Relaxed crystal structures

CuNiO2 (C2/m), relaxed in r2SCAN:
{"group": "C2/m", "cell": {"a": 5.423, "b": 2.82, "c": 5.795, "beta": 120.59}, "sites": [["Cu", "2a", 0, 0, 0], ["Ni", "2d", 0, 0.5, 0.5], ["O", "4i", 0.6877, 0, 0.271]]}

Cu2NiO3 (C2/m), relaxed in r2SCAN:
{"group": "C2/m", "cell": {"a": 5.532, "b": 2.803, "c": 7.676, "beta": 103.17}, "sites": [["Ni", "2a", 0, 0, 0], ["Cu", "4i", 0.3516, 0, 0.3291], ["O", "4i", 0.738, 0, 0.1508], ["O", "2c", 0, 0, 0.5]]}

Cu2NiO3 (C2/c), relaxed in r2SCAN:
{"group": "C2/c", "cell": {"a": 4.884, "b": 3.126, "c": 15.249, "beta": 97.75}, "sites": [["Ni", "4a", 0, 0, 0], ["Cu", "8f", 0.1915, 0.6602, 0.1648], ["O", "8f", 0.3767, -0.0291, 0.0762], ["O", "4e", 0, 0.3607, 0.25]]}

Cu5Ni2O7 (P-1), relaxed in r2SCAN:
{"group": "P-1", "cell": {"a": 2.934, "b": 2.867, "c": 17.731, "alpha": 87.05, "beta": 90.61, "gamma": 66.12}, "sites": [["Ni", "2i", 0.3556, 0.3114, 0.0675], ["Cu", "2i", 0.8458, 0.0376, 0.2078], ["Cu", "2i", 0.4294, 0.515, 0.3537], ["Cu", "1b", 0, 0, 0.5], ["O", "1a", 0, 0, 0], ["O", "2i", 0.7445, 0.5991, 0.1319], ["O", "2i", 0.9335, 0.4801, 0.2811], ["O", "2i", 0.9243, 0.551, 0.4263]]}

NiCoO2 (P4/mmm), relaxed in r2SCAN:
{"group": "P4/mmm", "cell": {"a": 2.964, "c": 4.213}, "sites": [["Co", "1a", 0, 0, 0], ["Ni", "1d", 0.5, 0.5, 0.5], ["O", "1c", 0.5, 0.5, 0], ["O", "1b", 0, 0, 0.5]]}

CuNi3O4 (Cmmm), relaxed in r2SCAN:
{"group": "Cmmm", "cell": {"a": 5.806, "b": 8.735, "c": 2.892}, "sites": [["Cu", "2a", 0, 0, 0], ["Ni", "2b", 0.5, 0, 0], ["Ni", "4f", 0.25, 0.25, 0.5], ["O", "4h", 0.2383, 0, 0.5], ["O", "4i", 0, 0.2725, 0]]}

Cu5Ni2O7 (P1), relaxed in r2SCAN:
{"group": "P1", "cell": {"a": 2.936, "b": 2.866, "c": 17.665, "alpha": 85.82, "beta": 89.21, "gamma": 66.18}, "sites": [["Ni", "1a", 0, 0, 0], ["Ni", "1a", 0.8635, 0.5999, 0.4271], ["Cu", "1a", 0.484, 0.7144, 0.1409], ["Cu", "1a", 0.0632, 0.2029, 0.2862], ["Cu", "1a", 0.348, 0.3146, 0.5678], ["Cu", "1a", 0.933, 0.8003, 0.7134], ["Cu", "1a", 0.5156, 0.2861, 0.8591], ["O", "1a", 0.3848, 0.2837, 0.0646], ["O", "1a", 0.5877, 0.1422, 0.2142], ["O", "1a", 0.5451, 0.2617, 0.3617], ["O", "1a", 0.2425, 0.8856, 0.4915], ["O", "1a", 0.4548, 0.7415, 0.6411], ["O", "1a", 0.4114, 0.8589, 0.7857], ["O", "1a", 0.6152, 0.7164, 0.9353]]}

Cu5Ni2O7 (C2/m), relaxed in r2SCAN:
{"group": "C2/m", "cell": {"a": 21.943, "b": 3.974, "c": 3.169, "beta": 95.3}, "sites": [["Cu", "2a", 0, 0, 0], ["Cu", "4i", 0.5739, 0, 0.706], ["Cu", "4i", 0.7133, 0, 0.8009], ["Ni", "4i", 0.1438, 0, 0.2971], ["O", "2b", 0, 0.5, 0], ["O", "4i", 0.0792, 0, 0.7766], ["O", "4i", 0.6439, 0, 0.3886], ["O", "4i", 0.2085, 0, 0.8547]]}
